Relaxed surfaces of VS3Na3O12 (R3c)

Miller indices refer to the conventional cell with roughly a = 13.5 Å, c = 8.9 Å. A slab's termination, or an adsorbate's site, needn't be the most stable one. Unless it was free, the lattice is the bulk crystal's, which may come from another functional.

A (11-20) slab (12 Na, 48 O, 12 S and 4 V atoms), relaxed in r2SCAN:
76
Lattice="8.2965 0 0 3.2357 8.3705 0 0 0 28.568" pbc="T T F"
O 10.366 6.937 7.578
O 3.701 5.144 7.988
O 1.977 0.782 8.055
Na 4.249 3.026 8.08
S 2.733 6.085 8.537
Na 8.676 7.857 8.842
O 6.262 3.342 9.051
S 2.483 1.205 9.328
O 9.954 5.376 9.322
O 3.951 1.065 9.442
O 2.247 2.703 9.5
O 3.533 6.933 9.519
O 7.471 1.362 9.735
Na 5.583 5.542 9.954
S 6.902 2.676 10.189
O 1.878 0.482 10.492
O 7.527 6.595 10.585
O 8.006 3.553 10.684
V 1.643 4.042 10.815
V 3.216 8.276 10.906
O 9.56 7.738 11.031
O 5.971 2.486 11.296
O 3.525 4.668 11.315
S 8.535 6.806 11.617
O 9.195 5.523 12.016
Na 4.139 1.363 12.139
O 1.921 2.734 12.31
O 3.628 6.911 12.319
O 8.314 1.207 12.453
S 3.976 5.456 12.513
O 5.436 5.357 12.556
O 8.012 7.438 12.83
S 1.222 1.729 13.188
Na 6.867 3.532 13.22
O 2.191 0.684 13.476
O 3.315 5.03 13.73
O 4.881 2.413 14.186
Na 6.14 6.993 14.208
O 9.029 2.413 14.386
Na 10.287 6.992 14.361
O 7.461 5.027 14.838
O 6.338 0.682 15.094
Na 2.721 3.534 15.346
S 5.369 1.727 15.384
O 3.862 7.435 15.738
O 9.581 5.354 16.013
O 4.164 1.205 16.117
S 8.12 5.453 16.055
O 6.068 2.729 16.264
O 7.772 6.907 16.251
Na 8.29 1.363 16.43
O 5.046 5.52 16.553
S 4.385 6.804 16.951
O 1.829 2.487 17.268
O 7.669 4.663 17.252
O 5.409 7.737 17.538
V 7.359 8.274 17.663
V 5.788 4.04 17.759
O 3.859 3.555 17.894
O 3.377 6.592 17.983
O 6.021 0.476 18.077
S 2.753 2.675 18.381
Na 9.727 5.542 18.612
O 3.32 1.361 18.836
O 8.106 1.072 19.093
O 6.385 2.697 19.076
O 7.678 6.93 19.051
S 6.638 1.201 19.234
O 5.803 5.375 19.249
O 2.106 3.34 19.517
Na 4.523 7.861 19.724
S 6.877 6.085 20.034
O 6.16 0.765 20.513
Na 8.389 3.025 20.487
O 7.843 5.145 20.587
O 6.212 6.939 20.991

A (10-11) slab (12 Na, 48 O, 12 S and 4 V atoms), relaxed in r2SCAN with the first 38 atoms held:
76
Lattice="8.2965 0 0 -2.5304 7.9012 0 0 0 29.9814" pbc="T T F"
O 1.989 2.599 11.922
Na 1.532 7.662 12.147
O 6.434 3.425 12.186
O 5.752 7.214 12.203
S 6.94 2.055 12.26
O -0.356 6.103 12.276
O 5.92 1.067 12.56
S -1.336 6.86 13.032
O 3.793 4.742 13.126
O -0.343 1.979 13.372
O 1.869 0.238 13.451
V 1.595 2.186 13.845
O 2.331 6.466 14.047
O 1.604 4.189 14.093
S 2.812 5.089 14.138
O -1.818 6.174 14.23
O 3.5 2.137 14.51
Na 5.68 3.942 14.47
Na 4.299 7.855 14.546
O 3.487 4.904 15.472
O 5.447 1.488 15.736
Na 0.151 6.013 15.697
S 3.989 1.552 15.81
O 0.968 1.994 15.753
O -0.758 3.74 15.826
O 3.359 0.28 16.11
S 0.262 3.036 16.582
O 4.977 7.275 16.676
O 3.607 2.494 16.922
O 1.275 4.069 17.001
V 3.213 4.403 17.395
O 5.118 5.022 17.643
O -1.231 6.409 17.597
S 5.607 6.447 17.687
O -0.244 2.369 17.78
Na 6.17 0.928 18.02
Na 2.021 0.806 18.096
O 2.586 6.202 18.06
O 6.348 5.933 7.451
Na 1.604 4.412 7.821
O 3.333 5.686 8.358
S 6.558 5.126 8.617
O 5.691 3.948 8.749
O 1.869 7.597 8.707
O -0.33 4.734 8.816
Na 5.445 1.78 8.957
S 2.949 6.78 9.237
O 4.154 7.771 9.344
O 1.918 3.017 9.581
O 6.219 5.957 9.91
O 1.822 0.723 10.349
V -2.482 7.76 10.306
O 3.868 1.965 10.588
S 2.417 2.087 10.581
O 2.695 6.283 10.606
Na 4.533 4.473 10.947
O 7.625 1.756 10.957
Na 0.277 4.332 10.993
O 5.185 7.073 19.002
O 3.918 0.006 19.218
O 3.432 3.757 19.28
S 1.815 6.516 19.311
O 5.572 2.59 19.421
O 0.779 5.562 19.599
Na -0.606 3.699 19.771
S 4.577 3.338 20.164
O 1.334 0.734 20.372
O 2.783 6.479 20.519
O 5.303 4.619 20.62
V 4.655 6.416 20.728
O 4.049 2.678 21.328
O -0.283 2.202 21.447
Na 3.372 0.585 21.576
S 0.565 1.036 21.59
O 5.336 7.71 21.817
O 1.424 1.023 22.757

A (12-32) slab (24 Na, 96 O, 24 S and 8 V atoms), relaxed in r2SCAN with the first 60 atoms held:
152
Lattice="9.7814 0 0 -4.2925 15.1676 0 0 0 27.5192" pbc="T T F"
O 1.108 0.115 11.639
O -1.569 5.8 11.602
Na -1.103 8.193 11.855
O 6.066 12.909 11.853
S 3.007 3.119 12.042
O 1.171 7.488 11.957
O 4.329 14.636 12.032
O 5.936 7.595 12.217
O -0.171 10.259 12.295
S -4.013 14.264 12.28
Na -0.543 2.207 12.397
O 1.608 3.046 12.42
V 4.853 5.899 12.363
O 6.559 9.898 12.385
S -0.138 11.707 12.383
V 2.706 13.483 12.363
Na -0.902 14.834 12.441
O 3.815 2.009 12.546
Na 2.202 9.664 12.464
O 3.543 4.402 12.621
O 1.294 12.089 12.656
O 6.866 1.732 12.795
S 7.914 5.392 12.962
S 5.751 8.858 13.019
O 6.475 4.978 13.131
O 4.352 9.211 13.172
O -1.038 4.289 13.445
O -0.975 12.255 13.449
Na 1.244 5.204 13.525
O 3.79 12.409 13.684
O -1.618 6.595 13.835
O -3.765 14.31 13.765
O 2.181 14.724 13.865
S 6.899 0.991 14.042
Na -3.249 11.774 13.976
O 4.328 6.444 14.233
O 6.287 8.615 14.406
O 8.331 1.003 14.511
O -0.971 15.045 14.739
O 1.706 9.36 14.776
Na 3.788 2.271 14.992
O 1.175 6.987 14.99
O 6.062 1.566 15.094
O -0.562 8.714 15.169
S 3.605 12.364 15.179
O 1.045 1.673 15.354
O 4.72 4.337 15.432
S 0.877 8.341 15.417
O 1.669 3.975 15.522
S 4.753 5.785 15.52
V 7.597 7.561 15.5
Na 0.055 11.452 15.534
V 5.451 15.144 15.5
Na 7.092 3.741 15.601
Na 3.989 8.912 15.578
O 2.206 12.291 15.557
O 4.413 11.255 15.683
O 6.185 6.167 15.793
O 4.141 13.647 15.758
O -2.317 10.977 15.931
O -2.285 14.515 7.231
O -0.987 9.07 7.469
S -2.737 13.164 7.477
Na 0.628 7.444 7.823
O -0.783 12.168 7.938
O 8.672 3.435 8.026
O 1.215 5.179 8.049
O 3.579 12.114 8.353
O 5.906 6.215 8.65
Na 3.531 14.455 8.641
O 9.164 1.112 8.683
O 5.576 3.788 8.715
S -1.576 9.036 8.8
O 6.76 9.292 8.84
O -3.323 12.995 8.803
O 3.706 5.352 8.924
S -0.652 2.534 9.058
V 1.98 4.386 9.213
S 5.153 5.083 9.184
O 1.112 13.508 9.181
Na 8.065 5.403 9.334
V 0.039 11.797 9.277
Na 1.67 0.585 9.397
O 6.025 0.632 9.356
O 0.849 2.834 9.371
Na 4.787 8.18 9.395
O -1.227 7.762 9.474
O 1.758 10.927 9.468
O 1.945 7.732 9.642
S 3.19 11.463 9.585
O -0.959 10.143 9.671
S 0.879 14.78 9.945
O 4.024 10.319 9.951
O -0.532 15.12 9.995
O 8.406 2.759 10.322
Na 6.336 11.138 10.357
O 3.168 3.187 10.555
O 5.4 5.085 10.7
O 1.565 5.545 10.69
O 3.229 12.455 10.702
Na 6.051 2.549 10.754
S 2.024 6.983 10.884
O -0.567 12.349 11.077
O 3.447 7.003 11.328
O 1.319 14.529 11.367
S -1.254 14.687 16.114
S 0.844 2.935 16.16
O -0.567 3.294 16.276
O -2.693 14.229 16.263
O 3.91 6.324 16.584
O -0.432 13.566 16.611
Na 1.801 14.668 16.8
O -1.176 6.583 16.917
O 1.155 8.378 16.898
O 3.297 0.715 16.95
O 7.031 8.82 16.984
Na 1.676 5.798 17.093
S -2.223 10.224 17.165
O 9.332 0.494 17.381
O -0.773 10.17 17.534
O 1.342 2.738 17.552
O 3.682 9.247 17.822
O 6.285 1.735 17.857
O 4.2 3.063 18.119
O -2.984 10.798 18.286
Na 4.405 11.513 18.287
S -1.163 6.444 18.418
Na -2.12 13.098 18.469
V 0.631 9.099 18.622
Na 8.482 2.637 18.692
O -0.154 5.463 18.745
O 2.069 12.985 18.73
O 5.337 13.635 18.735
S 5.486 15.092 18.73
V 2.678 1.858 18.785
S 5.322 2.282 18.817
O 1.476 0.187 18.894
Na 5.05 5.311 18.921
O 7.274 6.161 18.903
O -0.805 7.81 19.025
S 3.566 8.632 19.163
O 4.474 7.479 19.314
O 2.146 8.057 19.298
Na 6.53 8.457 19.39
O 4.528 1.185 19.467
O 0.921 10.396 19.519
O 9.007 0.628 19.728
O 5.999 3.197 19.731
O -0.158 13.037 19.763
S 1.243 12.718 19.894
O 2.181 2.597 20.08
O 3.837 9.649 20.169
